Relaxed structures: Al0.875Ga0.125As/Al0.4375Ga0.5625As on GaAs(001)

Each layer is strained to the substrate's lattice, and an alloy is one quasirandom cell.

A superlattice of the two layers (Al31As48Ga17), relaxed in r2SCAN:
96
Lattice="7.9917 0 0 0 7.9917 0 0 0 34.0225" pbc="T T T"
Al 3.998 0.002 0.719
Al 7.991 0.001 0.712
Ga 3.997 3.996 0.713
Al 7.99 3.995 0.709
As 1.997 0 2.132
As 1.994 3.996 2.133
As 5.997 3.997 2.134
As 5.995 7.991 2.134
Al 1.999 1.998 3.551
Al 5.993 1.998 3.55
Al 1.999 5.994 3.55
Al 5.993 5.994 3.551
As 3.997 1.998 4.971
As 7.991 1.999 4.97
As 0 5.993 4.969
As 3.996 5.994 4.97
Al 0 3.997 6.389
Al 3.995 3.997 6.389
Al 0.001 7.99 6.389
Al 3.995 7.99 6.389
As 1.999 0 7.808
As 5.993 0.004 7.806
As 1.998 3.995 7.807
As 5.994 3.992 7.805
Al 1.997 1.999 9.227
Al 5.995 2 9.23
Al 1.996 5.992 9.223
Ga 5.993 5.993 9.226
As 0 1.998 10.646
As 3.995 1.994 10.643
As 0.003 5.994 10.647
As 3.992 5.998 10.644
Al 3.998 0.001 12.067
Al 7.99 0.001 12.065
Ga 3.997 3.996 12.062
Al 7.99 3.995 12.061
As 5.993 0 13.485
As 1.995 3.997 13.484
As 5.995 3.996 13.485
As 1.998 7.99 13.483
Al 1.998 1.997 14.901
Al 5.993 1.998 14.902
Al 1.998 5.994 14.902
Al 5.993 5.994 14.901
As 0 1.999 16.319
As 3.995 1.998 16.318
As 3.996 5.994 16.317
As 7.99 5.993 16.317
Al 0.001 3.997 17.734
Ga 3.996 3.997 17.74
Al 0.001 7.99 17.733
Ga 3.996 7.991 17.741
As 1.995 0.003 19.154
As 5.997 0 19.153
As 1.996 3.993 19.153
As 5.996 3.995 19.152
Al 2 2 20.57
Ga 5.991 1.999 20.572
Ga 2 5.992 20.567
Ga 5.991 5.992 20.569
As 0.001 1.995 21.984
As 3.995 1.998 21.986
As 0 5.996 21.983
As 3.996 5.994 21.985
Al -0.001 -0.001 23.401
Ga 3.998 3.997 23.4
Ga 7.991 3.997 23.397
Ga 3.999 7.991 23.401
As 1.997 0.001 24.818
As 5.995 0.002 24.819
As 1.999 3.995 24.819
As 5.994 3.993 24.819
Al 1.999 1.997 26.234
Al 5.993 1.996 26.239
Al 1.997 5.994 26.229
Ga 5.991 5.993 26.232
As 0.001 5.994 27.649
As 3.993 5.993 27.649
As 0.001 1.997 27.651
As 3.995 1.999 27.65
Al 0 3.997 29.064
Ga 3.998 3.998 29.072
Al 0 7.99 29.065
Ga 3.998 7.99 29.07
As 1.997 0.002 30.484
As 5.996 0 30.485
As 1.995 3.995 30.483
As 5.997 3.996 30.483
Al 2.001 2 31.901
Ga 5.99 1.999 31.903
Ga 2 5.993 31.9
Ga 5.991 5.992 31.902
As 0.003 1.997 33.318
As 3.994 1.995 33.321
As 0 5.994 33.32
As 3.996 5.997 33.322
